Relaxed point defects in Zn3BeO4 (I-42m)

Each is one defect in a periodic cell, named by the atoms that it adds and removes. Nearby atoms may have rearranged, and its site needn't be the most stable one. Unless it was free, the lattice is the bulk crystal's, which may come from another functional.

N in place of one O atom (Be10NO39Zn30, atomic moments summing to 0.8 μB), loosely relaxed in r2SCAN:
80
Lattice="-4.3749 0 8.6165 -8.7497 4.3749 0 -6.5623 -6.5623 -4.3083" pbc="T T T"
O -7.796 -5.329 -3.358
O -9.714 -3.415 -3.344
Zn -10.959 -4.362 -2.158
Zn -6.512 -4.413 -2.194
Zn -8.727 -2.207 -2.151
Zn -13.137 -2.134 -2.195
Zn -10.929 -0.001 -2.151
O -9.991 -5.591 -0.973
O -7.479 -3.195 -0.982
O -11.941 -3.109 -0.979
O -9.965 -1.24 -0.972
O -5.595 -1.232 -0.96
O -11.876 1.236 -0.957
O -7.522 1.229 -0.965
N -14.341 -1.211 -0.902
Zn -8.748 -4.386 -0.006
Be -15.335 -2.215 0.035
Be -10.938 -2.176 -0.005
Be -6.544 -2.199 -0.004
Zn -13.111 0 0.003
Zn -8.754 0.002 -0.004
Zn -4.372 -0.005 0.014
Be -10.928 2.195 0.002
Be -6.566 2.188 0
O -9.982 -3.158 0.937
O -7.53 -1.244 0.938
O -14.359 -3.173 0.981
O -5.59 -3.134 0.974
O -16.291 -1.23 0.978
O -11.866 -1.229 0.978
O -3.134 -1.221 0.968
O -9.97 1.23 0.96
O -5.612 1.224 0.962
O -7.522 3.155 0.961
Zn -10.948 -4.376 2.14
Zn -13.12 -2.183 2.141
Zn -8.76 -2.195 2.14
Zn -15.301 0 2.146
Zn -6.577 -0.018 2.14
Zn -17.515 -2.194 2.165
Zn -4.361 -2.184 2.157
Zn -10.928 0.009 2.162
Zn -2.176 0.01 2.162
Zn -8.753 2.193 2.158
O -9.714 -5.323 3.342
O -12.17 -3.419 3.341
O -7.783 -3.408 3.328
O -14.079 -0.962 3.341
O -9.704 -0.967 3.344
O -5.337 -0.957 3.338
O -7.793 0.954 3.338
O -16.545 -3.417 3.351
O -12.166 0.953 3.353
O -9.733 3.392 3.364
Zn -10.938 -6.555 4.302
Be -13.131 -4.375 4.303
Be -8.742 -4.36 4.284
Zn -15.302 -2.19 4.294
Zn -10.945 -2.189 4.297
Zn -6.559 -2.188 4.302
Be -13.125 -0.005 4.308
Be -8.748 -0.007 4.304
Be -4.382 0.004 4.299
Zn -10.953 2.175 4.324
Zn -6.576 2.185 4.3
O -9.695 -3.399 5.247
O -16.523 -0.943 5.243
O -12.163 -0.966 5.271
O -7.783 -0.961 5.265
O -9.713 0.945 5.267
O -14.082 0.959 5.266
O -5.344 0.964 5.255
O -12.176 3.422 5.268
Zn -8.736 -2.188 6.464
Zn -10.937 -0.009 6.465
Zn -6.562 0 6.461
Zn -13.128 2.188 6.459
Zn -8.767 2.165 6.47
O -5.597 -1.22 7.654
O -7.527 1.221 7.658

N in place of one O atom (Be10NO39Zn30, charge +2, atomic moments summing to 0.8 μB), relaxed in r2SCAN:
80
Lattice="-4.3749 0 8.6165 -8.7497 4.3749 0 -6.5623 -6.5623 -4.3083" pbc="T T T"
O -7.8 -5.314 -3.395
O -9.719 -3.426 -3.332
Zn -6.582 -4.351 -2.232
Zn -13.106 -2.206 -2.245
Zn -8.739 -2.21 -2.151
Zn -10.908 -0.015 -2.176
Zn -10.954 -4.374 -2.136
O -15.789 -2.659 -1.222
N -14.77 -1.649 -1.179
O -7.488 -3.195 -0.966
O -11.95 -3.12 -0.975
O -9.975 -1.241 -0.968
O -7.517 1.202 -0.975
O -11.847 1.258 -0.996
O -9.947 -5.609 -0.948
O -5.578 -1.258 -0.942
Zn -13.123 -4.371 0.025
Zn -8.745 -4.365 0.029
Be -10.946 -2.186 -0.023
Be -6.553 -2.208 -0.001
Zn -8.735 -0.037 -0.015
Zn -4.384 -0.009 0.017
Be -10.907 2.212 -0.004
Be -6.551 2.161 -0.018
Zn -12.926 0.2 0.172
Be -15.281 -2.149 0.334
O -9.997 -3.138 0.945
O -11.925 -1.226 0.943
O -7.512 3.136 0.893
O -5.596 -3.185 0.959
O -7.511 -1.254 0.962
O -3.136 -1.254 0.992
O -9.979 1.218 0.959
O -5.607 1.215 0.978
O -14.347 -3.171 1.056
O -16.296 -1.213 1.064
Zn -8.677 2.121 2.045
Zn -10.943 -4.369 2.148
Zn -8.759 -2.199 2.149
Zn -2.265 0.093 2.053
Zn -17.533 -2.204 2.225
Zn -13.102 -2.178 2.211
Zn -4.405 -2.16 2.187
Zn -15.314 0.036 2.23
Zn -10.898 -0.022 2.164
Zn -6.581 -0.004 2.163
O -12.206 0.903 3.299
O -9.713 -5.306 3.355
O -16.54 -3.438 3.352
O -12.157 -3.414 3.354
O -7.799 -3.384 3.374
O -14.108 -0.979 3.371
O -9.702 -0.962 3.353
O -5.34 -0.943 3.358
O -7.816 1.005 3.35
Zn -10.936 -6.54 4.288
Be -13.138 -4.363 4.294
Be -8.749 -4.358 4.308
Zn -15.32 -2.216 4.313
Zn -10.933 -2.188 4.305
Zn -6.57 -2.164 4.329
Be -13.16 -0.041 4.315
Be -8.755 0.01 4.3
Be -4.375 0.008 4.308
Zn -11.177 1.962 4.516
O -9.702 -3.411 5.286
O -16.542 -0.952 5.27
O -12.161 -0.964 5.274
O -7.795 -0.923 5.265
O -14.071 0.973 5.259
O -9.733 0.975 5.257
O -5.324 0.961 5.264
O -12.151 3.407 5.269
Zn -8.729 -2.169 6.44
Zn -10.932 -0.062 6.498
Zn -6.557 0.012 6.463
Zn -8.76 2.138 6.515
Zn -13.16 2.174 6.508
O -5.6 -1.207 7.665
O -7.526 1.204 7.676

N in place of one O atom (Be20NO79Zn60, charge -1), relaxed in r2SCAN:
160
Lattice="8.7497 4.3749 -8.6165 4.3749 -8.7497 -8.6165 -4.3749 8.7497 -8.6165" pbc="T T T"
O 7.752 3.378 -22.48
Zn 6.599 6.563 -21.552
Zn 6.547 2.172 -21.529
O 7.786 0.945 -20.573
O 5.32 3.407 -20.571
O 7.755 5.319 -20.543
Zn 6.555 -0.007 -19.384
Zn 4.366 2.178 -19.379
Zn 8.733 2.178 -19.372
Zn 6.541 4.368 -19.369
Zn 4.384 6.565 -19.392
O 7.525 -1.226 -18.192
O 1.233 1.231 -18.199
O 5.605 1.225 -18.193
O 9.977 1.229 -18.185
O 7.512 3.146 -18.177
O 3.146 3.156 -18.203
O 5.589 5.605 -18.177
O 5.613 9.965 -18.205
Be 6.571 -2.188 -17.231
Be 10.935 -2.174 -17.241
Zn 0.02 0.016 -17.188
Zn 4.371 -0.008 -17.227
Zn 8.745 0.006 -17.229
Be 2.19 2.193 -17.234
Be 6.553 2.188 -17.224
Zn 4.362 4.373 -17.221
Be 2.19 6.568 -17.231
Be 6.563 6.565 -17.233
Zn 4.381 8.759 -17.227
O 7.533 -3.144 -16.27
O 11.882 -3.125 -16.295
O 5.613 -1.229 -16.275
O 9.973 -1.218 -16.276
O 3.164 1.227 -16.302
O 7.518 1.231 -16.268
O 5.592 3.143 -16.264
O 1.226 3.17 -16.302
O 3.138 5.605 -16.263
O 7.524 5.604 -16.273
O 5.609 7.527 -16.268
O 3.161 9.987 -16.265
Zn 10.977 -4.352 -15.07
Zn 4.377 -2.189 -15.085
Zn 8.766 -2.188 -15.073
Zn 6.56 0.001 -15.075
Zn 4.346 2.179 -15.067
Zn 8.747 2.196 -15.083
Zn 2.18 4.351 -15.067
Zn 6.557 4.375 -15.086
Zn 4.376 6.561 -15.083
Zn 2.197 8.761 -15.078
Zn 4.392 10.975 -15.07
Zn 2.151 0.04 -15.042
Zn 0.047 2.148 -15.042
O 7.795 -5.336 -13.887
O 5.347 -3.421 -13.891
O 9.716 -3.415 -13.88
O 3.457 -0.97 -13.888
O 7.796 -0.958 -13.889
N 0.954 0.95 -13.879
O 5.347 0.969 -13.884
O 9.702 0.968 -13.892
O 3.434 3.434 -13.871
O 7.792 3.426 -13.888
O -0.97 3.451 -13.891
O 0.963 5.347 -13.888
O 5.347 5.348 -13.885
O 3.422 7.795 -13.888
O 0.949 9.7 -13.888
O 5.34 9.719 -13.883
Zn 2.153 2.145 -12.986
Be 4.38 -4.368 -12.928
Be 8.755 -4.375 -12.923
Zn 6.57 -2.188 -12.93
Zn 2.188 -2.148 -12.935
Be 0.007 0.006 -12.925
Be 4.391 0.001 -12.922
Be 8.754 0.002 -12.927
Zn 6.566 2.195 -12.922
Be 0 4.384 -12.925
Be 4.387 4.385 -12.922
Zn 2.195 6.562 -12.93
Zn 6.573 6.57 -12.924
Be -0.005 8.744 -12.927
Be 4.381 8.757 -12.927
O 5.337 -5.33 -11.964
O 3.42 -3.404 -11.975
O 7.794 -3.414 -11.964
O 5.36 -0.962 -11.961
O 9.713 -0.962 -11.973
O 7.796 0.965 -11.962
O 5.353 3.433 -11.958
O -0.966 5.348 -11.966
O 3.427 5.348 -11.964
O 7.801 5.345 -11.963
O 0.958 7.786 -11.968
O 5.343 7.799 -11.968
O -0.964 9.703 -11.964
O 0.944 -0.99 -11.927
O 3.462 0.958 -11.944
O 0.959 3.455 -11.949
Zn 4.38 -6.553 -10.759
Zn 2.19 -4.351 -10.781
Zn 6.559 -4.364 -10.769
Zn 4.37 -2.174 -10.779
Zn 2.187 0.018 -10.806
Zn 6.57 0.006 -10.764
Zn 0.015 2.185 -10.808
Zn 4.386 2.197 -10.773
Zn 8.754 2.189 -10.76
Zn -2.176 4.361 -10.781
Zn 2.201 4.373 -10.777
Zn 6.581 4.385 -10.759
Zn 0.01 6.55 -10.771
Zn 4.381 6.575 -10.774
Zn -2.189 8.743 -10.762
O 3.14 -5.586 -9.589
O 5.603 -3.13 -9.584
O 3.143 -1.217 -9.584
O 7.532 -1.225 -9.574
O 1.237 1.237 -9.584
O 5.618 1.237 -9.57
O -1.222 3.136 -9.583
O 3.16 3.154 -9.572
O 7.537 3.158 -9.567
O 1.241 5.603 -9.573
O 5.602 5.614 -9.585
O -1.22 7.512 -9.588
Zn 4.374 -4.367 -8.616
Be 2.187 -2.175 -8.622
Zn 0.003 0.013 -8.637
Zn 4.378 0.004 -8.628
Be 2.197 2.19 -8.621
Be 6.576 2.197 -8.608
Zn 0.009 4.363 -8.632
Zn 4.392 4.381 -8.615
Be -2.177 6.551 -8.626
O 3.147 -3.131 -7.662
O 1.225 -1.217 -7.661
O 5.607 -1.217 -7.656
O 3.156 1.233 -7.656
O 1.235 3.145 -7.657
O -1.213 5.59 -7.667
O -3.124 7.501 -7.677
O 5.618 3.16 -7.65
Zn 2.194 -4.368 -6.469
Zn 4.38 -2.184 -6.467
Zn 2.193 0.004 -6.47
Zn 0.002 2.191 -6.466
Zn 4.391 2.197 -6.466
Zn -2.186 4.39 -6.461
Zn 2.197 4.374 -6.468
O 3.41 -0.961 -5.272
O 0.964 0.963 -5.273
O -0.953 3.422 -5.274
Zn 2.181 -2.186 -4.31
Be 0.003 0.006 -4.309
Zn 2.19 2.191 -4.306
O 0.956 -0.957 -3.347

P in place of one O atom (Be10O39PZn30, charge -1), loosely relaxed in r2SCAN:
80
Lattice="-4.3749 0 8.6165 -8.7497 4.3749 0 -6.5623 -6.5623 -4.3083" pbc="T T T"
Zn -15.281 -2.14 -4.192
O -7.867 -5.294 -3.394
O -9.741 -3.412 -3.392
Zn -6.632 -4.186 -2.3
Zn -12.946 -2.285 -2.313
Zn -10.881 -4.45 -2.171
Zn -8.821 -2.165 -2.187
Zn -10.994 -0.004 -2.168
O -11.786 -3.217 -0.964
O -7.593 -3.043 -0.96
P -14.334 -1.214 -1.033
O -10 -1.197 -0.971
O -5.584 -1.247 -0.966
O -7.522 1.172 -0.996
O -11.795 1.341 -0.978
O -9.937 -5.63 -0.932
Zn -8.686 -4.391 0.001
Zn -13.115 -4.32 0.002
Be -10.897 -2.197 0.001
Be -6.574 -2.152 0.008
Zn -4.352 -0.055 0.015
Zn -8.776 0.012 0.004
Zn -12.989 0.143 0.035
Be -6.566 2.112 -0.021
Be -10.872 2.255 0.018
Be -15.504 -2.381 0.2
O -7.506 3.052 0.902
O -9.931 -3.156 0.961
O -5.608 -3.047 1.01
O -11.791 -1.23 1.011
O -7.527 -1.174 0.959
O -3.099 -1.21 1.001
O -5.582 1.182 0.952
O -9.943 1.273 0.978
O -14.421 -3.263 1.072
O -16.384 -1.31 1.092
Zn -10.933 -4.357 2.142
Zn -13.133 -2.166 2.061
Zn -8.73 -2.169 2.14
Zn -15.296 -0.005 2.079
Zn -4.358 -2.135 2.18
Zn -6.573 0.016 2.178
Zn -2.099 0.016 2.196
Zn -10.899 0.056 2.165
Zn -8.726 2.247 2.205
Zn -17.614 -2.24 2.257
O -12.202 -3.407 3.3
O -7.759 -3.399 3.294
O -14.075 -0.958 3.284
O -9.673 -0.925 3.325
O -12.204 0.935 3.332
O -9.742 -5.301 3.38
O -16.565 -3.471 3.353
O -5.333 -0.932 3.367
O -7.777 0.987 3.376
O -9.837 3.275 3.46
Zn -15.287 -2.204 4.19
Zn -10.968 -2.143 4.194
Be -13.165 -4.373 4.258
Be -8.729 -4.338 4.256
Zn -6.558 -2.191 4.29
Be -13.159 -0.017 4.279
Be -8.731 0.002 4.313
Be -4.373 0.007 4.331
Zn -11.049 2.09 4.401
O -9.689 -3.299 5.142
O -16.458 -0.943 5.134
O -12.195 -0.979 5.227
O -7.76 -0.951 5.265
O -14.097 0.947 5.259
O -9.744 0.886 5.282
O -5.328 0.98 5.268
O -12.227 3.388 5.314
Zn -8.736 -2.195 6.439
Zn -10.967 -0.085 6.459
Zn -6.527 -0.006 6.461
Zn -8.807 2.067 6.512
Zn -13.175 2.151 6.503
O -5.545 -1.166 7.695
O -7.534 1.178 7.656

P in place of one O atom (Be10O39PZn30, charge +1, atomic moments summing to 1.4 μB), loosely relaxed in r2SCAN:
80
Lattice="-4.3749 0 8.6165 -8.7497 4.3749 0 -6.5623 -6.5623 -4.3083" pbc="T T T"
Zn -15.306 -2.173 -4.272
O -7.849 -5.33 -3.386
O -9.727 -3.419 -3.352
Zn -6.73 -4.139 -2.392
Zn -12.906 -2.369 -2.391
Zn -10.908 -4.437 -2.157
Zn -8.8 -2.159 -2.16
Zn -10.94 0.016 -2.161
O -11.874 -3.166 -0.959
O -7.542 -3.13 -0.956
O -5.586 -1.254 -0.965
O -9.994 -1.214 -0.961
P -14.243 -1.139 -1.024
O -7.517 1.188 -0.994
O -11.801 1.323 -0.986
O -9.96 -5.612 -0.938
Zn -8.758 -4.378 0.013
Be -10.914 -2.171 0.016
Be -6.547 -2.163 0.018
Zn -8.759 0.01 0.002
Zn -4.366 -0.034 0.012
Be -6.568 2.121 -0.035
Be -10.88 2.247 0.006
Zn -12.926 0.209 0.132
Be -15.591 -2.469 0.227
O -7.524 -1.207 0.946
O -7.529 3.077 0.911
O -14.397 -3.199 0.995
O -9.963 -3.146 0.962
O -5.597 -3.073 1.021
O -16.322 -1.279 1.002
O -11.823 -1.219 1.015
O -3.119 -1.217 0.981
O -5.595 1.21 0.954
O -9.956 1.255 0.961
Zn -13.12 -2.169 2.114
Zn -8.73 -2.176 2.142
Zn -15.302 0.008 2.126
Zn -10.939 -4.358 2.157
Zn -17.585 -2.219 2.223
Zn -4.357 -2.13 2.202
Zn -10.881 0.044 2.178
Zn -6.569 0.001 2.158
Zn -2.166 0.005 2.176
Zn -8.746 2.191 2.176
O -16.55 -3.437 3.346
O -12.19 -3.407 3.334
O -7.777 -3.411 3.32
O -14.09 -0.967 3.309
O -9.673 -0.945 3.34
O -12.196 0.925 3.328
O -9.724 -5.313 3.373
O -5.338 -0.928 3.369
O -7.782 0.975 3.358
O -9.812 3.307 3.409
Zn -15.274 -2.207 4.232
Zn -10.957 -2.131 4.22
Be -13.169 -4.374 4.268
Be -8.734 -4.351 4.268
Zn -6.558 -2.185 4.296
Be -13.15 -0.017 4.289
Be -8.729 0.001 4.312
Be -4.378 0.005 4.33
Zn -6.552 2.174 4.316
Zn -11.041 2.09 4.371
O -9.693 -3.35 5.2
O -12.187 -0.981 5.25
O -16.493 -0.948 5.207
O -14.089 0.952 5.249
O -7.766 -0.949 5.262
O -9.729 0.919 5.272
O -5.321 0.978 5.279
O -12.19 3.401 5.294
Zn -8.72 -2.176 6.444
Zn -10.951 -0.066 6.46
Zn -6.54 -0.006 6.46
Zn -8.793 2.093 6.5
Zn -13.154 2.157 6.478
O -5.56 -1.187 7.667
O -7.534 1.202 7.651

P in place of one O atom (Be10O39PZn30, charge +3), loosely relaxed in r2SCAN:
80
Lattice="-4.3749 0 8.6165 -8.7497 4.3749 0 -6.5623 -6.5623 -4.3083" pbc="T T T"
Zn -6.6 -6.515 -4.232
O -9.769 -3.418 -3.359
O -7.814 -5.314 -3.28
Zn -12.885 -2.351 -2.312
Zn -8.895 -2.061 -2.272
Zn -10.891 0.057 -2.301
Zn -10.932 -4.435 -2.163
Zn -6.621 -4.232 -2.223
O -7.71 -2.968 -1.064
O -9.958 -5.649 -0.982
O -10.097 -1.184 -0.957
O -5.656 -1.208 -0.972
O -7.549 1.246 -0.981
O -11.801 1.278 -1.029
O -11.898 -3.166 -0.91
Zn -8.776 -4.35 -0.194
Be -6.769 -2.039 -0.12
P -14.516 -0.207 -0.138
Zn -12.273 -0.238 -0.001
Zn -8.801 0.033 -0.04
Zn -4.418 -0.005 -0.009
Be -10.898 2.237 -0.018
Be -6.585 2.15 -0.007
Be -10.813 -2.321 0.062
Be -15.47 -2.612 0.183
O -15.755 -1.065 0.603
O -5.869 -3.218 0.773
O -3.182 -1.251 0.917
O -7.598 -1.174 0.948
O -9.864 -3.285 0.953
O -14.34 -3.249 0.984
O -10.011 1.234 0.964
O -5.63 1.238 0.957
O -7.532 3.164 0.974
O -11.587 -1.466 1.22
Zn -8.788 -2.173 2.147
Zn -4.403 -2.201 2.067
Zn -2.206 -0.063 2.123
Zn -6.586 -0.004 2.136
Zn -8.727 2.126 2.136
Zn -10.954 -4.378 2.152
Zn -13.106 -2.246 2.159
Zn -17.774 -2.354 2.341
Zn -10.812 0.019 2.275
Zn -15.375 0.015 2.384
O -12.221 0.946 3.237
O -16.551 -3.425 3.321
O -14.083 -0.993 3.307
O -5.326 -0.985 3.277
O -9.72 3.354 3.35
O -9.717 -5.317 3.37
O -12.172 -3.459 3.376
O -7.829 -3.368 3.383
O -9.654 -0.98 3.417
O -7.788 0.945 3.356
Zn -15.308 -2.216 4.246
Be -13.123 0.015 4.246
Be -13.146 -4.38 4.327
Be -8.789 -4.334 4.323
Zn -10.966 -2.174 4.284
Zn -6.592 -2.093 4.313
Be -8.729 -0.007 4.345
Be -4.37 -0.026 4.276
Zn -11.008 2.087 4.285
Zn -6.531 2.089 4.317
O -9.717 -3.37 5.243
O -16.545 -0.95 5.245
O -12.19 -0.91 5.21
O -14.072 1.006 5.167
O -12.136 3.392 5.227
O -7.783 -0.93 5.327
O -5.297 0.909 5.268
O -9.732 0.966 5.256
Zn -10.972 0.009 6.437
Zn -13.171 2.168 6.442
Zn -8.778 -2.17 6.477
Zn -6.538 0.002 6.498
Zn -8.758 2.068 6.518
O -5.546 -1.196 7.68
O -7.516 1.198 7.701

P in place of one O atom (Be10O39PZn30, atomic moments summing to 0.7 μB), loosely relaxed in r2SCAN:
80
Lattice="-4.3749 0 8.6165 -8.7497 4.3749 0 -6.5623 -6.5623 -4.3083" pbc="T T T"
Zn -6.554 -6.527 -4.243
O -7.847 -5.31 -3.37
O -9.74 -3.415 -3.362
Zn -6.601 -4.191 -2.378
Zn -12.947 -2.291 -2.403
Zn -10.923 -4.424 -2.155
Zn -8.784 -2.187 -2.163
Zn -10.96 0.002 -2.168
O -11.89 -3.151 -0.979
O -7.526 -3.137 -0.974
O -5.581 -1.255 -0.967
P -14.304 -1.194 -0.958
O -9.991 -1.217 -0.975
O -7.525 1.185 -0.99
O -11.789 1.334 -0.985
O -9.966 -5.614 -0.946
Zn -13.137 -4.356 0.009
Zn -8.722 -4.401 0.003
Be -10.917 -2.178 0
Be -6.549 -2.172 0.006
Zn -8.772 0.009 0.002
Zn -4.365 -0.047 0.025
Be -6.576 2.12 -0.02
Be -10.874 2.254 0.013
Zn -12.943 0.196 0.106
Be -15.502 -2.417 0.216
O -9.96 -3.163 0.936
O -7.53 -1.206 0.935
O -7.533 3.074 0.915
O -5.591 -3.053 1.021
O -11.802 -1.225 1.016
O -3.108 -1.215 0.997
O -5.601 1.196 0.958
O -9.947 1.265 0.968
O -14.414 -3.269 1.077
O -16.355 -1.294 1.055
Zn -10.941 -4.357 2.146
Zn -13.126 -2.181 2.083
Zn -8.747 -2.182 2.121
Zn -15.289 -0.002 2.097
Zn -17.593 -2.227 2.232
Zn -4.352 -2.132 2.206
Zn -6.584 -0.004 2.161
Zn -2.132 0.004 2.196
Zn -10.894 0.056 2.173
Zn -8.748 2.225 2.2
O -12.194 -3.411 3.326
O -7.762 -3.399 3.282
O -14.071 -0.962 3.293
O -9.67 -0.934 3.318
O -12.192 0.934 3.343
O -9.733 -5.303 3.372
O -16.568 -3.452 3.364
O -5.342 -0.927 3.365
O -7.786 0.977 3.358
O -9.823 3.293 3.448
Be -8.723 -4.328 4.24
Zn -15.27 -2.206 4.197
Zn -10.966 -2.122 4.201
Be -13.163 -4.376 4.281
Zn -6.563 -2.189 4.286
Be -13.152 -0.015 4.287
Be -8.733 -0.001 4.31
Be -4.385 0.01 4.329
Zn -11.036 2.098 4.402
O -9.67 -3.295 5.135
O -16.465 -0.93 5.149
O -12.193 -0.98 5.247
O -7.759 -0.946 5.259
O -9.737 0.893 5.284
O -14.094 0.953 5.251
O -5.334 0.985 5.269
O -12.219 3.4 5.305
Zn -8.72 -2.184 6.437
Zn -10.962 -0.075 6.467
Zn -6.54 0 6.462
Zn -8.809 2.064 6.532
Zn -13.171 2.155 6.491
O -5.555 -1.171 7.681
O -7.529 1.181 7.678

P in place of one O atom (Be10O39PZn30, charge +2, atomic moments summing to 0.7 μB), loosely relaxed in r2SCAN:
80
Lattice="-4.3749 0 8.6165 -8.7497 4.3749 0 -6.5623 -6.5623 -4.3083" pbc="T T T"
Zn -6.573 -6.527 -4.237
O -7.8 -5.294 -3.324
O -9.733 -3.413 -3.346
Zn -6.713 -4.003 -2.409
Zn -13.123 -2.313 -2.158
Zn -8.845 -2.101 -2.2
Zn -10.977 0.017 -2.176
Zn -10.92 -4.413 -2.149
O -7.568 -3.014 -0.974
O -10.033 -1.198 -0.964
O -5.578 -1.219 -0.962
O -7.515 1.216 -0.988
O -11.8 1.37 -1.023
O -9.901 -5.591 -0.914
O -11.885 -3.179 -0.944
P -14.498 -0.963 -0.802
Zn -8.803 -4.227 -0.105
Be -10.961 -2.161 -0.004
Be -6.553 -2.098 0.016
Zn -8.759 0 -0.027
Zn -4.354 -0.023 0.029
Be -6.564 2.132 0.004
Be -10.86 2.262 -0.017
Be -15.427 -2.752 0.095
Zn -12.896 0.338 0.147
O -15.685 -1.154 0.379
O -9.984 1.221 0.92
O -7.528 3.111 0.928
O -14.354 -3.34 1.022
O -9.976 -3.106 0.971
O -5.593 -2.993 1.036
O -11.932 -1.21 0.965
O -7.527 -1.176 0.957
O -3.084 -1.202 0.976
O -5.587 1.217 0.965
Zn -13.155 -2.22 2.131
Zn -8.717 -2.161 2.149
Zn -10.906 0.007 2.134
Zn -15.221 0.079 2.145
Zn -8.725 2.094 2.104
Zn -10.935 -4.328 2.163
Zn -4.312 -2.084 2.21
Zn -6.541 -0.004 2.166
Zn -2.132 -0.003 2.19
Zn -17.73 -2.368 2.368
O -7.764 -3.449 3.295
O -14.138 -1.004 3.312
O -9.676 -0.923 3.311
O -12.219 0.896 3.293
O -7.766 0.96 3.349
O -9.709 -5.309 3.352
O -16.526 -3.438 3.354
O -12.179 -3.403 3.353
O -5.297 -0.91 3.385
O -9.794 3.198 3.35
Zn -10.961 -2.089 4.196
Be -13.156 -4.365 4.296
Be -8.739 -4.352 4.287
Zn -15.348 -2.182 4.328
Zn -6.555 -2.171 4.276
Be -13.17 -0.024 4.272
Be -8.722 0.003 4.301
Be -4.332 0.013 4.34
Zn -11.026 2.013 4.344
Zn -6.494 2.093 4.314
O -9.679 -3.298 5.155
O -12.194 -0.953 5.232
O -7.747 -0.939 5.239
O -14.11 0.946 5.23
O -16.612 -0.973 5.309
O -9.717 0.9 5.283
O -5.261 0.947 5.311
O -12.119 3.384 5.269
Zn -8.732 -2.126 6.425
Zn -10.964 -0.054 6.466
Zn -6.531 -0.011 6.463
Zn -13.166 2.133 6.454
Zn -8.779 2.036 6.551
O -5.522 -1.178 7.66
O -7.49 1.184 7.69

As in place of one O atom (AsBe10O39Zn30, charge -1), loosely relaxed in r2SCAN:
80
Lattice="-4.3749 0 8.6165 -8.7497 4.3749 0 -6.5623 -6.5623 -4.3083" pbc="T T T"
Zn -15.275 -2.134 -4.164
O -7.876 -5.286 -3.395
O -9.745 -3.411 -3.396
Zn -12.903 -2.328 -2.351
Zn -6.659 -4.126 -2.337
Zn -10.869 -4.461 -2.173
Zn -8.837 -2.158 -2.19
Zn -11.007 -0.002 -2.172
O -11.773 -3.229 -0.963
O -7.605 -3.028 -0.957
O -5.582 -1.252 -0.968
As -14.334 -1.211 -1.046
O -10.007 -1.19 -0.972
O -7.521 1.161 -1.004
O -11.776 1.363 -0.983
O -9.931 -5.633 -0.926
Zn -8.681 -4.392 0.005
Zn -13.115 -4.316 0.006
Be -10.892 -2.198 0.001
Be -6.575 -2.146 0.009
Zn -4.347 -0.067 0.018
Zn -8.779 0.014 0.004
Be -6.567 2.096 -0.026
Be -10.859 2.268 0.024
Zn -12.953 0.183 0.063
Be -15.536 -2.412 0.237
O -7.506 3.031 0.895
O -9.927 -3.156 0.963
O -5.609 -3.036 1.015
O -11.783 -1.232 1.016
O -7.526 -1.167 0.959
O -3.091 -1.208 1.013
O -5.578 1.175 0.951
O -9.939 1.278 0.982
O -14.434 -3.281 1.09
O -16.397 -1.319 1.109
Zn -10.932 -4.355 2.144
Zn -13.137 -2.167 2.05
Zn -8.726 -2.165 2.137
Zn -15.295 -0.005 2.074
Zn -4.359 -2.128 2.19
Zn -6.575 0.018 2.182
Zn -2.082 0.022 2.207
Zn -10.896 0.06 2.165
Zn -8.722 2.249 2.216
Zn -17.633 -2.249 2.268
O -12.207 -3.406 3.296
O -7.756 -3.397 3.287
O -14.075 -0.96 3.277
O -9.669 -0.921 3.32
O -12.21 0.929 3.329
O -9.747 -5.3 3.386
O -16.569 -3.48 3.352
O -5.335 -0.927 3.371
O -7.775 0.989 3.383
O -9.848 3.261 3.476
Be -8.727 -4.335 4.248
Zn -15.283 -2.209 4.175
Zn -10.974 -2.133 4.178
Be -13.171 -4.374 4.252
Zn -6.558 -2.191 4.289
Be -13.167 -0.018 4.275
Be -8.73 0.001 4.314
Be -4.374 0.009 4.333
Zn -11.063 2.081 4.406
O -9.683 -3.28 5.122
O -16.452 -0.944 5.117
O -12.203 -0.984 5.22
O -7.755 -0.948 5.265
O -14.099 0.946 5.259
O -9.753 0.875 5.279
O -5.326 0.983 5.269
O -12.234 3.384 5.315
Zn -8.733 -2.196 6.436
Zn -10.974 -0.103 6.453
Zn -6.52 -0.007 6.464
Zn -8.82 2.038 6.52
Zn -13.181 2.149 6.507
O -5.533 -1.154 7.704
O -7.534 1.17 7.659
